Relaxed structures: Ag2TcBr6

In a sheet of Ag2TcBr6, one Ag atom in 8 was replaced by Mg or Zn. All runs used one cell of 36 atoms, in which the atoms and the in-plane lattice relaxed.

A sheet of Ag2TcBr6, relaxed in r2SCAN:
36
Lattice="13.8371 0 0 -6.9185 11.9833 0 0 0 15.9246" pbc="T T F"
Br 2.054 0 6.519
Br 8.972 0 6.519
Br -1.027 1.779 6.519
Br 5.892 1.779 6.519
Br 2.432 4.213 6.519
Br 9.351 4.213 6.519
Br -1.405 5.992 6.519
Br 5.513 5.992 6.519
Br -4.486 7.77 6.519
Br 2.432 7.77 6.519
Br -1.027 10.205 6.519
Br 5.892 10.205 6.519
Tc 0 0 7.962
Tc 6.919 0 7.962
Ag 3.459 1.997 7.962
Ag 10.378 1.997 7.962
Ag 0 3.994 7.962
Ag 6.919 3.994 7.962
Tc -3.459 5.992 7.962
Tc 3.459 5.992 7.962
Ag 0 7.989 7.962
Ag 6.919 7.989 7.962
Ag -3.459 9.986 7.962
Ag 3.459 9.986 7.962
Br 4.865 0 9.405
Br 11.783 0 9.405
Br 1.027 1.779 9.405
Br 7.945 1.779 9.405
Br -2.432 4.213 9.405
Br 4.486 4.213 9.405
Br 1.405 5.992 9.405
Br 8.324 5.992 9.405
Br -2.432 7.77 9.405
Br 4.486 7.77 9.405
Br -5.892 10.205 9.405
Br 1.027 10.205 9.405

A sheet of Ag2TcBr6, relaxed in PBEsol:
36
Lattice="13.6638 0 0 -6.8319 11.8332 0 0 0 15.9246" pbc="T T F"
Br 2.044 0 6.549
Br 8.876 0 6.549
Br -1.022 1.77 6.549
Br 5.81 1.77 6.549
Br 2.394 4.146 6.549
Br 9.226 4.146 6.549
Br -1.372 5.917 6.549
Br 5.46 5.917 6.549
Br -4.438 7.687 6.549
Br 2.394 7.687 6.549
Br -1.022 10.063 6.549
Br 5.81 10.063 6.549
Tc 0 0 7.962
Tc 6.832 0 7.962
Ag 3.416 1.972 7.962
Ag 10.248 1.972 7.962
Ag 0 3.944 7.962
Ag 6.832 3.944 7.962
Tc -3.416 5.917 7.962
Tc 3.416 5.917 7.962
Ag 0 7.889 7.962
Ag 6.832 7.889 7.962
Ag -3.416 9.861 7.962
Ag 3.416 9.861 7.962
Br 4.788 0 9.376
Br 11.62 0 9.376
Br 1.022 1.77 9.376
Br 7.854 1.77 9.376
Br -2.394 4.146 9.376
Br 4.438 4.146 9.376
Br 1.372 5.917 9.376
Br 8.204 5.917 9.376
Br -2.394 7.687 9.376
Br 4.438 7.687 9.376
Br -5.81 10.063 9.376
Br 1.022 10.063 9.376

A sheet of Ag2TcBr6, relaxed in r2SCAN+D3(BJ):
36
Lattice="13.7472 0 0 -6.8736 11.9054 0 0 0 15.9246" pbc="T T F"
Br 2.047 0 6.511
Br 8.92 0 6.511
Br -1.023 1.772 6.511
Br 5.85 1.772 6.511
Br 2.413 4.18 6.511
Br 9.287 4.18 6.511
Br -1.39 5.953 6.511
Br 5.483 5.953 6.511
Br -4.46 7.725 6.511
Br 2.413 7.725 6.511
Br -1.023 10.133 6.511
Br 5.85 10.133 6.511
Tc 0 0 7.962
Tc 6.874 0 7.962
Ag 3.437 1.984 7.962
Ag 10.31 1.984 7.962
Ag 0 3.968 7.962
Ag 6.874 3.968 7.962
Tc -3.437 5.953 7.962
Tc 3.437 5.953 7.962
Ag 0 7.937 7.962
Ag 6.874 7.937 7.962
Ag -3.437 9.921 7.962
Ag 3.437 9.921 7.962
Br 4.827 0 9.414
Br 11.701 0 9.414
Br 1.023 1.772 9.414
Br 7.897 1.772 9.414
Br -2.413 4.18 9.414
Br 4.46 4.18 9.414
Br 1.39 5.953 9.414
Br 8.264 5.953 9.414
Br -2.413 7.725 9.414
Br 4.46 7.725 9.414
Br -5.85 10.133 9.414
Br 1.023 10.133 9.414

A sheet of Ag2TcBr6, relaxed in HSE06 (doubtful: the cells may differ in a second way, such as a distortion that only some of them made, so their differences needn't come from the stated change):
36
Lattice="14.0118 0 0 -7.0059 12.1346 0 0 0 15.9246" pbc="T T F"
Br 2.05 0 6.537
Br 9.056 0 6.537
Br -1.025 1.775 6.537
Br 5.981 1.775 6.537
Br 2.478 4.292 6.537
Br 9.484 4.292 6.537
Br -1.453 6.067 6.537
Br 5.553 6.067 6.537
Br -4.528 7.843 6.537
Br 2.478 7.843 6.537
Br -1.025 10.359 6.537
Br 5.981 10.359 6.537
Tc 0 0 7.962
Tc 7.006 0 7.962
Ag 3.503 2.022 7.962
Ag 10.509 2.022 7.962
Ag 0 4.045 7.962
Ag 7.006 4.045 7.962
Tc -3.503 6.067 7.962
Tc 3.503 6.067 7.962
Ag 0 8.09 7.962
Ag 7.006 8.09 7.962
Ag -3.503 10.112 7.962
Ag 3.503 10.112 7.962
Br 4.956 0 9.388
Br 11.962 0 9.388
Br 1.025 1.775 9.388
Br 8.031 1.775 9.388
Br -2.478 4.292 9.388
Br 4.528 4.292 9.388
Br 1.453 6.067 9.388
Br 8.459 6.067 9.388
Br -2.478 7.843 9.388
Br 4.528 7.843 9.388
Br -5.981 10.359 9.388
Br 1.025 10.359 9.388

Mg substituting for Ag in a sheet of Ag2TcBr6, 1 in 8, relaxed in r2SCAN:
36
Lattice="13.7644 0 0 -6.8822 11.9203 0 0 0 15.9246" pbc="T T F"
Br 2.053 0.067 6.538
Br 5.878 1.784 6.509
Br -0.969 1.932 6.498
Br 9.355 4.148 6.538
Br 2.252 4.155 6.498
Br -1.283 5.833 6.498
Br 5.427 5.936 6.511
Br -4.413 7.692 6.511
Br 2.356 7.705 6.538
Br -1.043 10.159 6.509
Br 5.868 10.213 6.511
Br 2.047 11.898 6.509
Tc 6.882 0 7.962
Tc 0 0.051 7.962
Ag 3.467 1.972 7.962
Ag 10.297 1.972 7.962
Mg 0 3.973 7.962
Ag 6.882 4.002 7.962
Tc -3.397 5.935 7.962
Tc 3.397 5.935 7.962
Ag 6.882 7.947 7.962
Ag 0 7.977 7.962
Ag -3.466 9.919 7.962
Ag 3.466 9.919 7.962
Br 11.711 0.067 9.386
Br 7.887 1.784 9.416
Br 0.969 1.932 9.427
Br 4.41 4.148 9.386
Br -2.252 4.155 9.427
Br 1.283 5.833 9.427
Br 8.337 5.936 9.414
Br -2.356 7.705 9.386
Br 4.413 7.692 9.414
Br -5.868 10.213 9.414
Br 1.043 10.159 9.416
Br -2.047 11.898 9.416

Mg substituting for Ag in a sheet of Ag2TcBr6, 1 in 8, relaxed in PBEsol:
36
Lattice="13.6055 0 0 -6.8027 11.7827 0 0 0 15.9246" pbc="T T F"
Br 5.798 1.772 6.541
Br -0.962 1.893 6.51
Br 2.243 4.112 6.51
Br -1.281 5.778 6.51
Br 5.386 5.874 6.542
Br -4.379 7.619 6.542
Br -1.032 10.026 6.541
Br 5.796 10.072 6.542
Br 2.037 11.767 6.541
Br 2.048 0.061 6.572
Br 9.233 4.087 6.572
Br 2.324 7.635 6.572
Tc 0 0.042 7.962
Tc 6.803 0 7.962
Ag 3.408 1.96 7.962
Ag 10.198 1.96 7.962
Mg 0 3.928 7.962
Ag 6.803 3.951 7.962
Tc -3.365 5.87 7.962
Tc 3.365 5.87 7.962
Ag 0 7.862 7.962
Ag 6.803 7.855 7.962
Ag -3.421 9.807 7.962
Ag 3.421 9.807 7.962
Br 11.557 0.061 9.352
Br 7.808 1.772 9.384
Br 0.962 1.893 9.415
Br -2.243 4.112 9.415
Br 4.372 4.087 9.352
Br 1.281 5.778 9.415
Br 8.219 5.874 9.383
Br -2.324 7.635 9.352
Br 4.379 7.619 9.383
Br 1.032 10.026 9.384
Br -5.796 10.072 9.383
Br -2.037 11.767 9.384

Mg substituting for Ag in a sheet of Ag2TcBr6, 1 in 8, relaxed in r2SCAN+D3(BJ):
36
Lattice="13.6756 0 0 -6.8378 11.8434 0 0 0 15.9246" pbc="T T F"
Br 2.046 0.062 6.528
Br 5.836 1.777 6.5
Br -0.966 1.922 6.491
Br 2.237 4.124 6.491
Br 9.287 4.119 6.528
Br -1.271 5.797 6.491
Br 5.4 5.898 6.502
Br -4.389 7.649 6.502
Br 2.342 7.663 6.528
Br -1.038 10.087 6.5
Br 5.827 10.14 6.502
Br 2.04 11.823 6.5
Tc 0 0.048 7.962
Tc 6.838 0 7.962
Ag 3.443 1.96 7.962
Ag 10.233 1.96 7.962
Mg 0 3.948 7.962
Ag 6.838 3.974 7.962
Tc -3.377 5.898 7.962
Tc 3.377 5.898 7.962
Ag 0 7.923 7.962
Ag 6.838 7.896 7.962
Ag -3.441 9.857 7.962
Ag 3.441 9.857 7.962
Br 11.63 0.062 9.396
Br 7.84 1.777 9.425
Br 0.966 1.922 9.433
Br -2.237 4.124 9.433
Br 4.389 4.119 9.396
Br 1.271 5.797 9.433
Br 8.276 5.898 9.422
Br 4.389 7.649 9.422
Br -2.342 7.663 9.396
Br -5.827 10.14 9.422
Br 1.038 10.087 9.425
Br -2.04 11.823 9.425

Mg substituting for Ag in a sheet of Ag2TcBr6, 1 in 8, relaxed in HSE06 (doubtful: the cells may differ in a second way, such as a distortion that only some of them made, so their differences needn't come from the stated change):
36
Lattice="13.9394 0 0 -6.9697 12.0719 0 0 0 15.9246" pbc="T T F"
Br 1.945 0.121 6.464
Br 5.951 1.807 6.529
Br -1.018 1.973 6.546
Br 2.285 4.167 6.546
Br 9.587 4.291 6.464
Br -1.267 5.931 6.546
Br 2.407 7.66 6.464
Br -1.055 10.286 6.529
Br 2.074 12.051 6.529
Br 5.486 5.958 6.584
Br -4.418 7.808 6.584
Br 5.902 10.378 6.584
Tc 6.97 0 7.962
Tc 0 0.103 7.962
Ag 3.548 1.976 7.962
Ag 10.392 1.976 7.962
Mg 0 4.024 7.962
Ag 6.97 4.024 7.962
Tc -3.395 5.984 7.962
Tc 3.395 5.984 7.962
Ag 6.97 8.048 7.962
Ag 0 8.121 7.962
Ag -3.485 10.06 7.962
Ag 3.485 10.06 7.962
Br 8.453 5.958 9.34
Br 4.418 7.808 9.34
Br -5.902 10.378 9.34
Br 7.988 1.807 9.395
Br 1.018 1.973 9.379
Br -2.285 4.167 9.379
Br 1.267 5.931 9.379
Br 1.055 10.286 9.395
Br -2.074 12.051 9.395
Br 11.994 0.121 9.46
Br 4.352 4.291 9.46
Br -2.407 7.66 9.46

Mg substituting for Ag in a sheet of Ag2TcBr6, 1 in 8, relaxed in HSE12s:
36
Lattice="13.9428 0 0 -6.9714 12.0748 0 0 0 15.9246" pbc="T T F"
Br 1.937 0.12 6.464
Br 5.953 1.806 6.526
Br -1.014 1.976 6.549
Br 2.281 4.171 6.549
Br 9.592 4.3 6.464
Br -1.267 5.927 6.549
Br 2.413 7.655 6.464
Br -1.055 10.289 6.526
Br 2.074 12.054 6.526
Br 5.482 5.961 6.584
Br -4.418 7.804 6.584
Br 5.907 10.384 6.584
Tc 6.971 0 7.962
Tc 0 0.106 7.962
Ag 3.554 1.973 7.962
Ag 10.389 1.973 7.962
Mg 0 4.025 7.962
Ag 6.971 4.019 7.962
Tc -3.394 5.985 7.962
Tc 3.394 5.985 7.962
Ag 6.971 8.05 7.962
Ag 0 8.128 7.962
Ag -3.48 10.065 7.962
Ag 3.48 10.065 7.962
Br 8.461 5.961 9.341
Br 4.418 7.804 9.341
Br -5.907 10.384 9.341
Br 7.99 1.806 9.399
Br 1.014 1.976 9.376
Br -2.281 4.171 9.376
Br 1.267 5.927 9.376
Br 1.055 10.289 9.399
Br -2.074 12.054 9.399
Br 12.006 0.12 9.46
Br 4.35 4.3 9.46
Br -2.413 7.655 9.46

Zn substituting for Ag in a sheet of Ag2TcBr6, 1 in 8, relaxed in r2SCAN:
36
Lattice="13.7413 0 0 -6.8706 11.9003 0 0 0 15.9246" pbc="T T F"
Br 2.049 0.08 6.531
Br 5.871 1.786 6.507
Br -0.954 1.962 6.523
Br 2.213 4.143 6.523
Br 9.351 4.136 6.531
Br -1.259 5.795 6.523
Br 5.408 5.919 6.513
Br -4.394 7.674 6.513
Br 2.341 7.684 6.531
Br -1.047 10.142 6.507
Br 5.857 10.208 6.513
Br 2.046 11.873 6.507
Tc 6.871 0 7.962
Tc 0 0.08 7.962
Ag 3.466 1.965 7.962
Ag 10.275 1.965 7.962
Zn 0 3.967 7.962
Ag 6.871 4.006 7.962
Tc -3.366 5.91 7.962
Tc 3.366 5.91 7.962
Ag 6.871 7.934 7.962
Ag 0 7.969 7.962
Ag -3.47 9.897 7.962
Ag 3.47 9.897 7.962
Br 11.692 0.08 9.393
Br 7.87 1.786 9.417
Br 0.954 1.962 9.402
Br -2.213 4.143 9.402
Br 4.39 4.136 9.393
Br 1.259 5.795 9.402
Br 8.333 5.919 9.411
Br -2.341 7.684 9.393
Br 4.394 7.674 9.411
Br 1.047 10.142 9.417
Br -5.857 10.208 9.411
Br -2.046 11.873 9.417

Zn substituting for Ag in a sheet of Ag2TcBr6, 1 in 8, relaxed in PBEsol:
36
Lattice="13.5845 0 0 -6.7922 11.7645 0 0 0 15.9246" pbc="T T F"
Br 5.793 1.775 6.539
Br -0.949 1.925 6.543
Br 2.204 4.098 6.543
Br -1.255 5.741 6.543
Br 5.369 5.859 6.544
Br -4.363 7.602 6.544
Br -1.037 10.012 6.539
Br 5.786 10.068 6.544
Br 2.037 11.743 6.539
Br 2.043 0.071 6.563
Br 9.229 4.077 6.563
Br 2.313 7.616 6.563
Tc 6.792 0 7.962
Tc 0 0.07 7.962
Ag 3.41 1.953 7.962
Ag 10.174 1.953 7.962
Zn 0 3.922 7.962
Ag 6.792 3.955 7.962
Tc -3.336 5.847 7.962
Tc 3.336 5.847 7.962
Ag 6.792 7.843 7.962
Ag 0 7.859 7.962
Ag -3.425 9.787 7.962
Ag 3.425 9.787 7.962
Br 11.541 0.071 9.361
Br 7.792 1.775 9.385
Br 0.949 1.925 9.382
Br -2.204 4.098 9.382
Br 4.356 4.077 9.361
Br 1.255 5.741 9.382
Br 8.216 5.859 9.38
Br -2.313 7.616 9.361
Br 4.363 7.602 9.38
Br 1.037 10.012 9.385
Br -5.786 10.068 9.38
Br -2.037 11.743 9.385

Zn substituting for Ag in a sheet of Ag2TcBr6, 1 in 8, relaxed in r2SCAN+D3(BJ):
36
Lattice="13.6539 0 0 -6.8269 11.8246 0 0 0 15.9246" pbc="T T F"
Br 2.042 0.073 6.521
Br 5.83 1.779 6.499
Br -0.951 1.95 6.517
Br 2.2 4.113 6.517
Br 9.283 4.108 6.521
Br -1.249 5.761 6.517
Br 5.382 5.883 6.504
Br -4.372 7.632 6.504
Br 2.329 7.644 6.521
Br -1.042 10.072 6.499
Br 5.817 10.134 6.504
Br 2.039 11.799 6.499
Tc 6.827 0 7.962
Tc 0 0.075 7.962
Ag 3.443 1.954 7.962
Ag 10.211 1.954 7.962
Zn 0 3.942 7.962
Ag 6.827 3.978 7.962
Tc -3.349 5.875 7.962
Tc 3.349 5.875 7.962
Ag 0 7.917 7.962
Ag 6.827 7.883 7.962
Ag -3.445 9.836 7.962
Ag 3.445 9.836 7.962
Br 11.612 0.073 9.403
Br 7.824 1.779 9.426
Br 0.951 1.95 9.408
Br -2.2 4.113 9.408
Br 4.371 4.108 9.403
Br 1.249 5.761 9.408
Br 8.272 5.883 9.42
Br -2.329 7.644 9.403
Br 4.372 7.632 9.42
Br -5.817 10.134 9.42
Br 1.042 10.072 9.426
Br -2.039 11.799 9.426

Zn substituting for Ag in a sheet of Ag2TcBr6, 1 in 8, relaxed in HSE06 (doubtful: the cells may differ in a second way, such as a distortion that only some of them made, so their differences needn't come from the stated change):
36
Lattice="13.9176 0 0 -6.9588 12.053 0 0 0 15.9246" pbc="T T F"
Br 1.946 0.13 6.464
Br 5.942 1.806 6.528
Br 9.578 4.276 6.464
Br 2.394 7.646 6.464
Br -1.056 10.269 6.528
Br 2.073 12.031 6.528
Br -0.998 2.001 6.565
Br 2.246 4.162 6.565
Br -1.248 5.89 6.565
Br 5.468 5.946 6.583
Br -4.403 7.789 6.583
Br 5.895 10.372 6.583
Tc 6.959 0 7.962
Tc 0 0.125 7.962
Ag 3.541 1.973 7.962
Ag 10.377 1.973 7.962
Zn 0 4.018 7.962
Ag 6.959 4.025 7.962
Tc -3.371 5.964 7.962
Tc 3.371 5.964 7.962
Ag 6.959 8.035 7.962
Ag 0 8.106 7.962
Ag -3.486 10.04 7.962
Ag 3.486 10.04 7.962
Br 8.45 5.946 9.341
Br 4.403 7.789 9.341
Br -5.895 10.372 9.341
Br 7.976 1.806 9.397
Br 0.998 2.001 9.36
Br -2.246 4.162 9.36
Br 1.248 5.89 9.36
Br 1.056 10.269 9.397
Br -2.073 12.031 9.397
Br 11.972 0.13 9.461
Br 4.339 4.276 9.461
Br -2.394 7.646 9.461

Zn substituting for Ag in a sheet of Ag2TcBr6, 1 in 8, relaxed in HSE12s:
36
Lattice="13.9194 0 0 -6.9597 12.0546 0 0 0 15.9246" pbc="T T F"
Br 1.938 0.13 6.464
Br 5.942 1.805 6.525
Br 9.583 4.284 6.464
Br 2.399 7.64 6.464
Br -1.055 10.271 6.525
Br 2.072 12.033 6.525
Br -0.994 2.005 6.565
Br 2.241 4.164 6.565
Br -1.247 5.886 6.565
Br 5.462 5.948 6.583
Br -4.402 7.784 6.583
Br 5.9 10.378 6.583
Tc 6.96 0 7.962
Tc 0 0.128 7.962
Ag 3.546 1.971 7.962
Ag 10.374 1.971 7.962
Zn 0 4.018 7.962
Ag 6.96 4.019 7.962
Tc -3.369 5.963 7.962
Tc 3.369 5.963 7.962
Ag 6.96 8.036 7.962
Ag 0 8.112 7.962
Ag -3.481 10.045 7.962
Ag 3.481 10.045 7.962
Br 8.457 5.948 9.342
Br 4.402 7.784 9.342
Br -5.9 10.378 9.342
Br 7.977 1.805 9.4
Br 0.994 2.005 9.36
Br -2.241 4.164 9.36
Br 1.247 5.886 9.36
Br 1.055 10.271 9.4
Br -2.072 12.033 9.4
Br 11.982 0.13 9.46
Br 4.336 4.284 9.46
Br -2.399 7.64 9.46
